Relaxed surfaces of NiAu3 (P4/mmm)

Miller indices refer to the conventional cell with roughly a = 2.8 Å, c = 7.8 Å. A slab's termination, or an adsorbate's site, needn't be the most stable one. Unless it was free, the lattice is the bulk crystal's, which may come from another functional.

A (001) slab (12 Au and 4 Ni atoms, net moment 0.5 μB), relaxed in RPBE with the first 8 atoms held:
16
Lattice="4.2063 0 0 0 4.2063 0 0 0 27.168" pbc="T T F"
Au 2.103 0 5.865
Au 0 2.103 5.865
Ni 0 0 7.505
Ni 2.103 2.103 7.505
Au 2.103 0 9.194
Au 0 2.103 9.194
Au 0 0 11.289
Au 2.103 2.103 11.289
Au 2.103 0 13.383
Au 0 2.103 13.383
Ni 0 0 15.047
Ni 2.103 2.103 15.047
Au 2.103 0 16.733
Au 0 2.103 16.733
Au 0 0 18.808
Au 2.103 2.103 18.808

A (001) slab with H added as an adsorbate (48 Au, 1 H and 16 Ni atoms, net moment 5.7 μB), relaxed in RPBE with the first 32 atoms held:
65
Lattice="8.4126 0 0 0 8.4126 0 0 0 27.168" pbc="T T F"
Au 2.103 0 5.865
Au 6.309 0 5.865
Au 0 2.103 5.865
Au 4.206 2.103 5.865
Au 2.103 4.206 5.865
Au 6.309 4.206 5.865
Au 0 6.309 5.865
Au 4.206 6.309 5.865
Ni 0 0 7.505
Ni 4.206 0 7.505
Ni 2.103 2.103 7.505
Ni 6.309 2.103 7.505
Ni 0 4.206 7.505
Ni 4.206 4.206 7.505
Ni 2.103 6.309 7.505
Ni 6.309 6.309 7.505
Au 2.103 0 9.194
Au 6.309 0 9.194
Au 0 2.103 9.194
Au 4.206 2.103 9.194
Au 2.103 4.206 9.194
Au 6.309 4.206 9.194
Au 0 6.309 9.194
Au 4.206 6.309 9.194
Au 0 0 11.289
Au 4.206 0 11.289
Au 2.103 2.103 11.289
Au 6.309 2.103 11.289
Au 0 4.206 11.289
Au 4.206 4.206 11.289
Au 2.103 6.309 11.289
Au 6.309 6.309 11.289
Au 4.204 2.104 13.38
Au 8.41 2.106 13.406
Au 2.104 4.204 13.38
Au 6.311 4.205 13.411
Au 4.205 6.311 13.411
Au 8.412 6.311 13.38
Au 2.106 8.41 13.406
Au 6.311 8.412 13.38
Ni 4.234 0.022 15.066
Ni 2.112 2.112 15.064
Ni 6.282 2.081 15.066
Ni 0.022 4.234 15.066
Ni 4.192 4.192 15.062
Ni 2.081 6.282 15.066
Ni 6.324 6.324 15.062
Ni 8.404 8.404 15.064
Au 8.41 2.106 16.729
Au 6.308 4.208 16.726
Au 4.208 6.308 16.726
Au 2.106 8.41 16.729
Au 6.328 0.001 16.778
Au 4.187 2.102 16.778
Au 2.102 4.187 16.778
Au 0.001 6.328 16.778
Au 6.286 2.133 18.824
Au 4.212 4.212 18.843
Au 8.383 4.23 18.824
Au 2.133 6.286 18.824
Au 6.303 6.303 18.843
Au 4.23 8.383 18.824
Au 2.145 2.145 18.931
Au 8.371 8.371 18.931
H 1.052 1.052 19.793

A (001) slab with H added as an adsorbate (48 Au, 1 H and 16 Ni atoms, net moment 5.6 μB), relaxed in RPBE with the first 32 atoms held:
65
Lattice="8.4126 0 0 0 8.4126 0 0 0 27.168" pbc="T T F"
Au 0 0 5.86
Au 4.206 0 5.86
Au 2.103 2.103 5.86
Au 6.309 2.103 5.86
Au 0 4.206 5.86
Au 4.206 4.206 5.86
Au 2.103 6.309 5.86
Au 6.309 6.309 5.86
Au 2.103 0 7.935
Au 6.309 0 7.935
Au 0 2.103 7.935
Au 4.206 2.103 7.935
Au 2.103 4.206 7.935
Au 6.309 4.206 7.935
Au 0 6.309 7.935
Au 4.206 6.309 7.935
Ni 0 0 9.62
Ni 4.206 0 9.62
Ni 2.103 2.103 9.62
Ni 6.309 2.103 9.62
Ni 0 4.206 9.62
Ni 4.206 4.206 9.62
Ni 2.103 6.309 9.62
Ni 6.309 6.309 9.62
Au 2.103 0 11.289
Au 6.309 0 11.289
Au 0 2.103 11.289
Au 4.206 2.103 11.289
Au 2.103 4.206 11.289
Au 6.309 4.206 11.289
Au 0 6.309 11.289
Au 4.206 6.309 11.289
Au 4.21 0.004 13.396
Au 2.105 2.105 13.39
Au 6.305 2.099 13.396
Au 0.004 4.21 13.396
Au 4.2 4.2 13.394
Au 2.099 6.305 13.396
Au 6.316 6.316 13.394
Au 8.411 8.411 13.39
Au 2.096 0.007 15.481
Au 6.31 0.006 15.517
Au 0.007 2.096 15.481
Au 4.206 2.097 15.517
Au 2.097 4.206 15.517
Au 6.308 4.208 15.464
Au 0.006 6.31 15.517
Au 4.208 6.308 15.464
Ni 0.018 0.018 17.207
Ni 2.085 2.085 17.207
Ni 6.359 2.146 17.19
Ni 4.231 4.231 17.183
Ni 8.37 4.157 17.19
Ni 6.285 6.285 17.183
Ni 2.146 6.359 17.19
Ni 4.157 8.37 17.19
Au 4.23 2.108 18.796
Au 2.108 4.23 18.796
Au 8.408 6.286 18.796
Au 6.286 8.408 18.796
Au 8.395 2.121 18.943
Au 6.304 4.212 18.88
Au 4.212 6.304 18.88
Au 2.121 8.395 18.943
H 1.052 1.052 19.878

A (001) slab with H added as an adsorbate (48 Au, 1 H and 16 Ni atoms, net moment 5.5 μB), relaxed in RPBE with the first 32 atoms held:
65
Lattice="8.4126 0 0 0 8.4126 0 0 0 27.168" pbc="T T F"
Au 0 0 5.86
Au 4.206 0 5.86
Au 2.103 2.103 5.86
Au 6.309 2.103 5.86
Au 0 4.206 5.86
Au 4.206 4.206 5.86
Au 2.103 6.309 5.86
Au 6.309 6.309 5.86
Au 2.103 0 7.935
Au 6.309 0 7.935
Au 0 2.103 7.935
Au 4.206 2.103 7.935
Au 2.103 4.206 7.935
Au 6.309 4.206 7.935
Au 0 6.309 7.935
Au 4.206 6.309 7.935
Ni 0 0 9.62
Ni 4.206 0 9.62
Ni 2.103 2.103 9.62
Ni 6.309 2.103 9.62
Ni 0 4.206 9.62
Ni 4.206 4.206 9.62
Ni 2.103 6.309 9.62
Ni 6.309 6.309 9.62
Au 2.103 0 11.289
Au 6.309 0 11.289
Au 0 2.103 11.289
Au 4.206 2.103 11.289
Au 2.103 4.206 11.289
Au 6.309 4.206 11.289
Au 0 6.309 11.289
Au 4.206 6.309 11.289
Au 0.004 0.004 13.393
Au 2.094 2.094 13.389
Au 6.315 2.1 13.391
Au 4.205 4.205 13.382
Au 8.409 4.208 13.399
Au 2.1 6.315 13.391
Au 6.313 6.313 13.39
Au 4.208 8.409 13.399
Au 6.34 0.003 15.501
Au 4.197 2.096 15.463
Au 8.41 2.093 15.523
Au 2.096 4.197 15.463
Au 6.305 4.207 15.479
Au 0.003 6.34 15.501
Au 4.207 6.305 15.479
Au 2.093 8.41 15.523
Ni 4.232 0.001 17.16
Ni 2.118 2.118 17.192
Ni 6.264 2.11 17.176
Ni 0.001 4.232 17.16
Ni 4.188 4.188 17.17
Ni 2.11 6.264 17.176
Ni 6.303 6.303 17.174
Ni 0.007 0.007 17.31
Au 8.366 2.215 18.84
Au 6.285 4.214 18.834
Au 8.403 6.239 18.841
Au 4.214 6.285 18.834
Au 2.215 8.366 18.84
Au 6.239 8.403 18.841
H 0.352 0.352 18.937
Au 4.201 2.112 18.859
Au 2.112 4.201 18.859

A (001) slab with O added as an adsorbate (48 Au, 16 Ni and 1 O atoms, net moment 4.6 μB), relaxed in RPBE with the first 32 atoms held:
65
Lattice="8.4126 0 0 0 8.4126 0 0 0 27.168" pbc="T T F"
Au 0 0 5.86
Au 4.206 0 5.86
Au 2.103 2.103 5.86
Au 6.309 2.103 5.86
Au 0 4.206 5.86
Au 4.206 4.206 5.86
Au 2.103 6.309 5.86
Au 6.309 6.309 5.86
Au 2.103 0 7.935
Au 6.309 0 7.935
Au 0 2.103 7.935
Au 4.206 2.103 7.935
Au 2.103 4.206 7.935
Au 6.309 4.206 7.935
Au 0 6.309 7.935
Au 4.206 6.309 7.935
Ni 0 0 9.62
Ni 4.206 0 9.62
Ni 2.103 2.103 9.62
Ni 6.309 2.103 9.62
Ni 0 4.206 9.62
Ni 4.206 4.206 9.62
Ni 2.103 6.309 9.62
Ni 6.309 6.309 9.62
Au 2.103 0 11.289
Au 6.309 0 11.289
Au 0 2.103 11.289
Au 4.206 2.103 11.289
Au 2.103 4.206 11.289
Au 6.309 4.206 11.289
Au 0 6.309 11.289
Au 4.206 6.309 11.289
Au 0 0.001 13.392
Au 4.206 0.001 13.379
Au 2.098 2.109 13.389
Au 6.315 2.109 13.389
Au 0 4.205 13.376
Au 4.206 4.208 13.392
Au 2.099 6.305 13.388
Au 6.314 6.305 13.388
Au 2.095 0.001 15.456
Au 6.318 0.001 15.456
Au 0 2.142 15.517
Au 4.206 2.115 15.455
Au 2.065 4.207 15.514
Au 6.348 4.207 15.514
Au 0 6.271 15.51
Au 4.206 6.304 15.458
Ni 0 0 17.136
Ni 4.206 0.006 17.13
Ni 4.206 4.21 17.137
Ni 2.123 2.088 17.163
Ni 6.29 2.088 17.163
Ni 2.116 6.327 17.163
Ni 6.296 6.327 17.163
Ni 0 4.221 17.446
Au 2.163 0.001 18.839
Au 6.25 0.001 18.839
Au 0 1.893 18.83
Au 4.206 2.048 18.841
Au 2.314 4.211 18.835
Au 6.099 4.211 18.835
Au 4.206 6.373 18.836
Au 0 6.523 18.839
O 0 4.173 19.385
